Relaxed surfaces of CsTa14Si14N35 (P3)

Miller indices refer to the conventional cell with roughly a = 7.8 Å, c = 15.8 Å. A slab's termination, or an adsorbate's site, needn't be the most stable one. Unless it was free, the lattice is the bulk crystal's, which may come from another functional.

A (0001) slab (2 Cs, 70 N, 28 Si and 28 Ta atoms), relaxed in RPBE with the first 71 atoms held:
128
Lattice="7.9097 0 0 0 13.7 0 0 0 32.5746" pbc="T T F"
Cs 7.905 -0.001 7.203
N 1.684 0.321 9.976
N 6.789 1.294 9.977
N 3.955 2.276 9.986
N 1.127 3.248 9.994
N 6.215 4.235 10.004
N 3.388 5.217 10.021
N 0.568 6.196 10.01
N 5.65 7.175 10.022
N 2.827 8.159 10.021
N 0 9.141 9.993
N 5.085 10.117 10.003
N 2.254 11.103 9.993
N 7.347 12.084 9.977
N 4.526 13.051 9.987
Si 3.394 0.654 10.517
Si 0.568 1.635 10.545
Si 5.647 2.612 10.517
Si 2.824 3.584 10.517
Si 0 4.567 10.521
Si 5.087 5.54 10.545
Si 2.254 6.525 10.545
Si 7.348 7.504 10.517
Si 4.523 8.485 10.545
Si 1.692 9.462 10.517
Si 6.779 10.434 10.517
Si 3.955 11.417 10.521
Si 1.132 12.39 10.545
Si 6.209 13.375 10.545
N 3.391 0.649 12.257
N 0.572 1.625 12.277
N 5.652 2.612 12.257
N 2.821 3.589 12.257
N 0 4.567 12.261
N 5.076 5.542 12.277
N 2.261 6.533 12.277
N 7.346 7.499 12.257
N 4.527 8.475 12.277
N 1.697 9.462 12.257
N 6.776 10.439 12.257
N 3.955 11.417 12.261
N 1.122 12.392 12.277
N 6.216 13.383 12.277
Ta 5.082 0.989 13.536
Ta 2.27 1.954 13.536
Ta 7.347 2.922 13.538
Ta 4.512 3.907 13.536
Ta 1.706 4.902 13.538
Ta 6.767 5.876 13.538
Ta 1.128 7.839 13.536
Ta 6.225 8.804 13.536
Ta 3.392 9.772 13.538
Ta 0.557 10.757 13.536
Ta 5.66 11.752 13.538
Ta 2.812 12.726 13.538
Ta 0 0 13.555
Ta 3.955 6.85 13.555
N 3.404 0.635 14.905
N 5.658 2.63 14.905
N 2.803 3.585 14.905
N 0 4.567 14.851
N 7.358 7.485 14.905
N 1.703 9.48 14.905
N 6.758 10.435 14.905
N 3.955 11.417 14.851
N 0.599 1.628 14.955
N 5.065 5.517 14.955
N 2.245 6.555 14.955
N 4.554 8.478 14.955
N 1.11 12.367 14.955
N 6.2 13.405 14.955
Ta 1.769 0.232 16.318
Ta 6.832 1.42 16.315
Ta 3.95 2.278 16.282
Ta 1.102 3.338 16.334
Ta 6.295 4.229 16.329
Ta 3.253 5.188 16.301
Ta 0.517 6.137 16.333
Ta 5.741 7.079 16.296
Ta 2.855 8.278 16.301
Ta 0.006 9.139 16.286
Ta 5.059 10.183 16.328
Ta 2.333 11.074 16.334
Ta 7.234 12.053 16.313
Ta 4.467 12.99 16.33
N -0.001 0.002 17.531
N 5.097 1.002 17.526
N 2.275 1.939 17.534
N 4.495 3.918 17.524
N 3.956 6.848 17.483
N 1.145 7.847 17.538
N 6.223 8.781 17.529
N 0.54 10.763 17.54
N 7.351 2.928 17.668
N 1.702 4.911 17.672
N 6.759 5.87 17.666
N 3.404 9.767 17.663
N 5.655 11.754 17.658
N 2.814 12.72 17.665
Si 3.956 6.85 19.21
Si 7.908 0 19.295
Si 5.086 0.981 19.293
Si 2.261 1.948 19.299
Si 4.513 3.904 19.281
Si 1.132 7.84 19.29
Si 6.225 8.807 19.282
Si 0.558 10.769 19.301
Si 7.351 2.935 19.391
Si 1.687 4.888 19.386
Si 6.788 5.864 19.379
Si 3.393 9.798 19.379
Si 5.643 11.75 19.384
Si 2.822 12.716 19.391
N 3.399 0.662 19.833
N 0.58 1.616 19.839
N 5.634 2.615 19.834
N 2.831 3.578 19.845
N 5.053 5.551 19.845
N 7.354 7.512 19.85
N 4.532 8.449 19.845
N 1.685 9.461 19.848
N 6.78 10.423 19.837
N 1.108 12.39 19.84
N 6.219 13.395 19.833
N 0 4.57 19.937
N 2.284 6.549 19.852
N 3.955 11.413 19.925
Cs 3.987 6.865 22.641

A (0001) slab (2 Cs, 70 N, 28 Si and 28 Ta atoms), relaxed in RPBE with the first 57 atoms held:
128
Lattice="7.9097 0 0 0 13.7 0 0 0 32.5746" pbc="T T F"
Cs 3.961 6.839 7.396
N 0.001 4.567 10.143
N 3.954 11.417 10.148
N 3.4 0.662 10.245
N 0.581 1.611 10.249
N 5.636 2.614 10.242
N 2.83 3.577 10.234
N 5.057 5.546 10.214
N 2.275 6.547 10.213
N 7.354 7.512 10.23
N 4.533 8.456 10.214
N 1.683 9.462 10.233
N 6.782 10.424 10.241
N 1.105 12.391 10.249
N 6.224 13.398 10.25
Si 7.352 2.931 10.689
Si 1.687 4.886 10.696
Si 6.789 5.863 10.697
Si 3.392 9.802 10.695
Si 5.644 11.753 10.688
Si 2.821 12.717 10.687
Si 0 0 10.814
Si 5.087 0.98 10.783
Si 2.262 1.946 10.784
Si 4.513 3.902 10.792
Si 3.955 6.85 10.814
Si 1.13 7.842 10.793
Si 6.225 8.81 10.793
Si 0.557 10.771 10.785
N 7.355 2.922 12.412
N 1.702 4.909 12.412
N 6.762 5.869 12.412
N 3.401 9.772 12.412
N 5.657 11.759 12.412
N 2.807 12.719 12.412
N 5.097 1.002 12.548
N 2.274 1.935 12.548
N 4.494 3.913 12.548
N 1.142 7.852 12.548
N 6.229 8.785 12.548
N 0.539 10.763 12.548
N 0 0 12.561
N 3.955 6.85 12.561
Ta 1.105 3.34 13.744
Ta 6.295 4.223 13.744
Ta 0.51 6.137 13.744
Ta 5.06 10.19 13.744
Ta 2.34 11.073 13.744
Ta 4.465 12.987 13.744
Ta 1.77 0.228 13.77
Ta 6.827 1.419 13.77
Ta 3.955 2.283 13.798
Ta 3.267 5.203 13.77
Ta 5.725 7.078 13.77
Ta 2.872 8.269 13.77
Ta 0 9.133 13.798
Ta 7.222 12.053 13.77
N 0.599 1.628 15.119
N 5.063 5.519 15.124
N 2.248 6.554 15.124
N 4.553 8.475 15.123
N 1.111 12.368 15.118
N 6.201 13.405 15.118
N 3.405 0.638 15.17
N 5.655 2.631 15.172
N 2.805 3.585 15.173
N 0 4.568 15.227
N 7.358 7.486 15.174
N 1.702 9.478 15.172
N 6.758 10.432 15.171
N 3.955 11.415 15.225
Ta 0 0 16.514
Ta 5.083 0.988 16.537
Ta 2.269 1.954 16.537
Ta 7.346 2.925 16.536
Ta 4.513 3.91 16.545
Ta 1.705 4.9 16.541
Ta 6.766 5.875 16.543
Ta 3.954 6.849 16.532
Ta 1.129 7.835 16.543
Ta 6.221 8.803 16.543
Ta 3.392 9.772 16.54
Ta 0.558 10.759 16.535
Ta 5.658 11.751 16.535
Ta 2.815 12.726 16.534
N 3.39 0.648 17.816
N 0.571 1.621 17.792
N 5.653 2.607 17.819
N 2.82 3.581 17.817
N 0 4.563 17.816
N 5.077 5.539 17.809
N 2.259 6.532 17.807
N 7.349 7.501 17.816
N 4.527 8.479 17.807
N 1.693 9.468 17.814
N 6.778 10.443 17.816
N 3.955 11.42 17.814
N 1.121 12.395 17.791
N 6.218 13.383 17.793
Si 0.571 1.642 19.517
Si 1.137 12.385 19.516
Si 6.208 13.373 19.518
Si 3.398 0.657 19.553
Si 5.646 2.619 19.558
Si 2.826 3.593 19.56
Si 7.907 4.571 19.559
Si 5.081 5.547 19.558
Si 2.258 6.525 19.556
Si 7.343 7.499 19.563
Si 4.519 8.476 19.556
Si 1.693 9.454 19.558
Si 6.777 10.426 19.556
Si 3.957 11.411 19.553
N 1.686 0.322 20.087
N 6.79 1.296 20.089
N 3.955 2.281 20.089
N 1.127 3.253 20.079
N 6.213 4.24 20.081
N 3.386 5.219 20.073
N 0.565 6.197 20.076
N 5.648 7.174 20.073
N 2.825 8.156 20.071
N 7.909 9.135 20.083
N 5.085 10.112 20.079
N 2.256 11.097 20.078
N 7.348 12.081 20.087
N 4.527 13.05 20.083
Cs 0.004 13.698 22.853

A (0001) slab with O added as an adsorbate (2 Cs, 70 N, 1 O, 28 Si and 28 Ta atoms), relaxed in RPBE with the first 71 atoms held:
129
Lattice="7.9097 0 0 0 13.7 0 0 0 32.5746" pbc="T T F"
Cs 7.905 -0.001 7.203
N 1.684 0.321 9.976
N 6.789 1.294 9.977
N 3.955 2.276 9.986
N 1.127 3.248 9.994
N 6.215 4.235 10.004
N 3.388 5.217 10.021
N 0.568 6.196 10.01
N 5.65 7.175 10.022
N 2.827 8.159 10.021
N 0 9.141 9.993
N 5.085 10.117 10.003
N 2.254 11.103 9.993
N 7.347 12.084 9.977
N 4.526 13.051 9.987
Si 3.394 0.654 10.517
Si 0.568 1.635 10.545
Si 5.647 2.612 10.517
Si 2.824 3.584 10.517
Si 0 4.567 10.521
Si 5.087 5.54 10.545
Si 2.254 6.525 10.545
Si 7.348 7.504 10.517
Si 4.523 8.485 10.545
Si 1.692 9.462 10.517
Si 6.779 10.434 10.517
Si 3.955 11.417 10.521
Si 1.132 12.39 10.545
Si 6.209 13.375 10.545
N 3.391 0.649 12.257
N 0.572 1.625 12.277
N 5.652 2.612 12.257
N 2.821 3.589 12.257
N 0 4.567 12.261
N 5.076 5.542 12.277
N 2.261 6.533 12.277
N 7.346 7.499 12.257
N 4.527 8.475 12.277
N 1.697 9.462 12.257
N 6.776 10.439 12.257
N 3.955 11.417 12.261
N 1.122 12.392 12.277
N 6.216 13.383 12.277
Ta 5.082 0.989 13.536
Ta 2.27 1.954 13.536
Ta 7.347 2.922 13.538
Ta 4.512 3.907 13.536
Ta 1.706 4.902 13.538
Ta 6.767 5.876 13.538
Ta 1.128 7.839 13.536
Ta 6.225 8.804 13.536
Ta 3.392 9.772 13.538
Ta 0.557 10.757 13.536
Ta 5.66 11.752 13.538
Ta 2.812 12.726 13.538
Ta 0 0 13.555
Ta 3.955 6.85 13.555
N 3.404 0.635 14.905
N 5.658 2.63 14.905
N 2.803 3.585 14.905
N 0 4.567 14.851
N 7.358 7.485 14.905
N 1.703 9.48 14.905
N 6.758 10.435 14.905
N 3.955 11.417 14.851
N 0.599 1.628 14.955
N 5.065 5.517 14.955
N 2.245 6.555 14.955
N 4.554 8.478 14.955
N 1.11 12.367 14.955
N 6.2 13.405 14.955
Ta 1.745 0.253 16.314
Ta 6.83 1.431 16.327
Ta 3.955 2.281 16.283
Ta 1.099 3.308 16.328
Ta 6.286 4.213 16.33
Ta 3.258 5.196 16.312
Ta 0.514 6.139 16.319
Ta 5.734 7.067 16.306
Ta 2.847 8.221 16.309
Ta -0.001 9.125 16.288
Ta 5.057 10.207 16.316
Ta 2.337 11.089 16.315
Ta 7.256 12.079 16.3
Ta 4.469 12.99 16.323
N 1.14 7.849 17.278
N 7.906 0.001 17.533
N 5.089 0.999 17.518
N 2.277 1.941 17.528
N 4.494 3.91 17.517
N 3.947 6.847 17.507
N 6.23 8.785 17.513
N 0.545 10.75 17.513
N 3.392 9.762 17.625
N 5.658 11.755 17.635
N 2.806 12.722 17.638
N 7.354 2.932 17.672
N 1.698 4.92 17.657
N 6.775 5.885 17.665
Si 5.086 0.981 19.296
Si 2.263 1.955 19.305
Si 4.512 3.917 19.295
Si 3.918 6.848 19.279
Si 6.239 8.782 19.303
Si 0.569 10.729 19.303
Si 0.001 13.696 19.305
Si 7.354 2.948 19.402
Si 1.687 4.927 19.399
Si 6.794 5.89 19.405
Si 3.363 9.767 19.37
Si 5.643 11.737 19.373
Si 2.821 12.707 19.378
N 3.397 0.656 19.813
N 0.58 1.615 19.83
N 5.635 2.613 19.82
N 2.826 3.577 19.815
N 5.059 5.544 19.815
N 4.522 8.459 19.813
N 6.781 10.417 19.805
N 1.108 12.381 19.806
N 6.216 13.388 19.815
N 0.001 4.575 19.921
N 2.286 6.523 19.895
N 7.322 7.511 19.91
N 1.686 9.476 19.869
N 3.954 11.405 19.875
Si 1.121 7.848 20.542
O 1.22 7.817 22.118
Cs 3.655 7.148 23.117

A (0001) slab (2 Cs, 70 N, 28 Si and 28 Ta atoms), relaxed in RPBE with the first 71 atoms held:
128
Lattice="7.9097 0 0 0 13.7 0 0 0 32.5746" pbc="T T F"
Cs 7.905 -0.001 7.203
N 1.684 0.321 9.976
N 6.789 1.294 9.977
N 3.955 2.276 9.986
N 1.127 3.248 9.994
N 6.215 4.235 10.004
N 3.388 5.217 10.021
N 0.568 6.196 10.01
N 5.65 7.175 10.022
N 2.827 8.159 10.021
N 0 9.141 9.993
N 5.085 10.117 10.003
N 2.254 11.103 9.993
N 7.347 12.084 9.977
N 4.526 13.051 9.987
Si 3.394 0.654 10.517
Si 0.568 1.635 10.545
Si 5.647 2.612 10.517
Si 2.824 3.584 10.517
Si 0 4.567 10.521
Si 5.087 5.54 10.545
Si 2.254 6.525 10.545
Si 7.348 7.504 10.517
Si 4.523 8.485 10.545
Si 1.692 9.462 10.517
Si 6.779 10.434 10.517
Si 3.955 11.417 10.521
Si 1.132 12.39 10.545
Si 6.209 13.375 10.545
N 3.391 0.649 12.257
N 0.572 1.625 12.277
N 5.652 2.612 12.257
N 2.821 3.589 12.257
N 0 4.567 12.261
N 5.076 5.542 12.277
N 2.261 6.533 12.277
N 7.346 7.499 12.257
N 4.527 8.475 12.277
N 1.697 9.462 12.257
N 6.776 10.439 12.257
N 3.955 11.417 12.261
N 1.122 12.392 12.277
N 6.216 13.383 12.277
Ta 5.082 0.989 13.536
Ta 2.27 1.954 13.536
Ta 7.347 2.922 13.538
Ta 4.512 3.907 13.536
Ta 1.706 4.902 13.538
Ta 6.767 5.876 13.538
Ta 1.128 7.839 13.536
Ta 6.225 8.804 13.536
Ta 3.392 9.772 13.538
Ta 0.557 10.757 13.536
Ta 5.66 11.752 13.538
Ta 2.812 12.726 13.538
Ta 0 0 13.555
Ta 3.955 6.85 13.555
N 3.404 0.635 14.905
N 5.658 2.63 14.905
N 2.803 3.585 14.905
N 0 4.567 14.851
N 7.358 7.485 14.905
N 1.703 9.48 14.905
N 6.758 10.435 14.905
N 3.955 11.417 14.851
N 0.599 1.628 14.955
N 5.065 5.517 14.955
N 2.245 6.555 14.955
N 4.554 8.478 14.955
N 1.11 12.367 14.955
N 6.2 13.405 14.955
Ta 1.749 0.247 16.315
Ta 6.832 1.432 16.326
Ta 3.95 2.275 16.282
Ta 1.1 3.308 16.33
Ta 6.288 4.213 16.33
Ta 3.255 5.193 16.307
Ta 0.519 6.141 16.32
Ta 5.736 7.069 16.302
Ta 2.844 8.231 16.308
Ta 7.909 9.129 16.29
Ta 5.056 10.206 16.319
Ta 2.335 11.089 16.316
Ta 7.255 12.079 16.303
Ta 4.468 12.989 16.325
N 1.141 7.85 17.28
N 7.905 0.002 17.533
N 5.09 1 17.519
N 2.276 1.939 17.532
N 4.495 3.91 17.513
N 3.947 6.846 17.495
N 6.229 8.783 17.515
N 0.544 10.748 17.518
N 3.387 9.762 17.631
N 5.66 11.753 17.639
N 2.807 12.721 17.645
N 7.354 2.934 17.673
N 1.699 4.924 17.66
N 6.778 5.888 17.663
Si 0 -0.001 19.305
Si 5.087 0.979 19.296
Si 2.264 1.949 19.306
Si 4.511 3.911 19.289
Si 3.913 6.839 19.258
Si 6.232 8.776 19.305
Si 0.572 10.733 19.309
Si 7.356 2.95 19.402
Si 1.698 4.923 19.402
Si 6.797 5.894 19.402
Si 3.354 9.774 19.376
Si 5.645 11.736 19.376
Si 2.821 12.705 19.383
N 3.399 0.653 19.818
N 0.58 1.617 19.833
N 5.636 2.612 19.822
N 2.83 3.566 19.82
N 5.062 5.537 19.819
N 4.509 8.454 19.817
N 6.78 10.414 19.813
N 1.105 12.389 19.813
N 6.218 13.388 19.818
N 0.005 4.577 19.926
N 2.315 6.495 19.93
N 7.289 7.506 19.942
N 1.69 9.502 19.901
N 3.959 11.408 19.883
Si 1.116 7.861 20.701
Cs 4.009 6.906 22.774
